Relaxed crystal structures

ThH2I2 (R-3m), relaxed in r2SCAN+D4:
{"group": "R-3m", "cell": {"a": 3.962, "c": 26.957}, "sites": [["Th", "3a", 0, 0, 0], ["H", "6c", 0, 0, 0.3182], ["I", "6c", 0, 0, 0.4228]]}

Sc2CI2 (R-3m), relaxed in r2SCAN+D4:
{"group": "R-3m", "cell": {"a": 3.652, "c": 30.348}, "sites": [["Sc", "6c", 0, 0, 0.3722], ["C", "3a", 0, 0, 0], ["I", "6c", 0, 0, 0.2274]]}

Lu2SiI2 (R-3m), relaxed in r2SCAN+D4:
{"group": "R-3m", "cell": {"a": 4.12, "c": 31.57}, "sites": [["Lu", "6c", 0, 0, 0.3805], ["Si", "3a", 0, 0, 0], ["I", "6c", 0, 0, 0.2235]]}
